Relaxed point defects in Te4La4InRb (P2/m)

Each is one defect in a periodic cell, named by the atoms that it adds and removes. Nearby atoms may have rearranged, and its site needn't be the most stable one. Unless it was free, the lattice is the bulk crystal's, which may come from another functional.

One interstitial O atom (In6La24ORb6Te24), relaxed in r2SCAN+rVV10 with the lattice free:
61
Lattice="8.0921 -4.5404 0.0011 -8.0854 -9.0685 -0.0046 -13.7833 -22.6795 -20.0934" pbc="T T T"
Te -9.738 -24.935 -20.083
Te -17.868 -29.533 -20.023
Te -9.769 -29.427 -20.006
Te -13.715 -27.206 -20.005
La -12.431 -34.02 -18.181
La -16.497 -31.763 -18.144
La -12.391 -29.497 -18.115
La -16.536 -27.212 -18.117
La -8.43 -27.181 -18.12
La -12.374 -24.908 -18.142
In -11.042 -31.785 -16.304
Te -15.079 -29.48 -16.269
In -11.04 -27.197 -16.297
Te -15.077 -24.935 -16.279
Te -6.98 -24.935 -16.257
In -11.028 -22.645 -16.311
La -9.681 -29.482 -14.337
La -13.645 -27.201 -14.309
La -9.682 -24.936 -14.324
La -13.644 -22.671 -14.314
La -5.547 -22.674 -14.3
La -9.674 -20.403 -14.312
Te -8.253 -27.214 -12.571
Te -8.24 -22.67 -12.56
Te -12.331 -24.931 -12.497
Te -12.332 -20.408 -12.494
Te -4.245 -20.405 -12.489
Te -8.254 -18.135 -12.546
Rb -6.918 -24.944 -10.099
Rb -10.87 -22.658 -10.072
Rb -2.853 -18.135 -10.056
Rb -6.898 -15.862 -10.065
Rb -6.9 -20.406 -10.043
Rb -10.939 -18.15 -10.038
Te -1.449 -15.891 -7.588
Te -9.545 -15.848 -7.594
Te -5.447 -13.52 -7.646
Te -5.597 -9.149 -7.566
Te -5.548 -18.125 -7.549
Te -1.442 -11.329 -7.547
La -8.062 -13.6 -5.892
La -4.192 -6.89 -5.857
La -4.155 -15.785 -5.842
La -0.154 -13.617 -5.743
La -4.082 -11.317 -5.702
La -0.147 -9.046 -5.743
In -10.787 -13.618 -4.227
In -2.774 -13.659 -3.765
Te -6.828 -11.352 -3.79
Te 1.291 -11.314 -3.795
In -2.786 -8.982 -3.768
Te 1.288 -6.8 -3.783
La 3.042 -9.062 -2.003
O -2.735 -4.531 -1.991
La -1.415 -11.319 -1.94
La -5.382 -9.071 -1.927
La -1.498 -6.593 -1.943
La 2.736 -4.53 -1.92
La -1.515 -2.466 -1.948
Te 0.024 -9.017 -0.071
Te 8.032 -4.576 -0.035
